Relaxed crystal structures

Y3As2S (Immm), relaxed in r2SCAN+rVV10:
{"group": "Immm", "cell": {"a": 4.044, "b": 5.711, "c": 12.101}, "sites": [["Y", "2a", 0, 0, 0], ["Y", "4i", 0, 0, 0.3333], ["As", "4j", 0.5, 0, 0.1666], ["S", "2d", 0.5, 0, 0.5]]}

ScTi3As2 (I4mm), relaxed in r2SCAN+rVV10:
{"group": "I4mm", "cell": {"a": 3.734, "c": 14.408}, "sites": [["Sc", "2a", 0, 0, 0], ["Ti", "2a", 0, 0, 0.3548], ["Ti", "4b", 0, 0.5, 0.1818], ["As", "2a", 0, 0, 0.5446], ["As", "2a", 0, 0, 0.815]]}

NaCu3As2 (C2/m), relaxed in r2SCAN+rVV10:
{"group": "C2/m", "cell": {"a": 14.992, "b": 3.901, "c": 7.267, "beta": 112.36}, "sites": [["Na", "4i", 0.1527, 0, 0.0623], ["Cu", "4i", 0.0447, 0, 0.3834], ["Cu", "4i", 0.3115, 0, 0.5466], ["Cu", "4i", 0.4138, 0, 0.3445], ["As", "4i", 0.1901, 0, 0.6876], ["As", "4i", 0.4729, 0, 0.8159]]}

Y3As2Te (P-3m1), relaxed in r2SCAN+rVV10:
{"group": "P-3m1", "cell": {"a": 4.162, "c": 10.361}, "sites": [["Y", "1a", 0, 0, 0], ["Y", "2d", "1/3", "2/3", 0.3051], ["As", "2d", "1/3", "2/3", 0.8398], ["Te", "1b", 0, 0, 0.5]]}

Y3As2Te (Immm), relaxed in r2SCAN+rVV10:
{"group": "Immm", "cell": {"a": 4.157, "b": 5.931, "c": 12.6}, "sites": [["Y", "2a", 0, 0, 0], ["Y", "4i", 0, 0, 0.3172], ["As", "4j", 0.5, 0, 0.1627], ["Te", "2d", 0.5, 0, 0.5]]}

KCu3As2 (C2/m), relaxed in r2SCAN+rVV10:
{"group": "C2/m", "cell": {"a": 15.226, "b": 3.949, "c": 7.643, "beta": 111.34}, "sites": [["K", "4i", 0.1554, 0, 0.0592], ["Cu", "4i", 0.0398, 0, 0.3794], ["Cu", "4i", 0.3133, 0, 0.5484], ["Cu", "4i", 0.4181, 0, 0.3626], ["As", "4i", 0.1835, 0, 0.6592], ["As", "4i", 0.4732, 0, 0.8054]]}
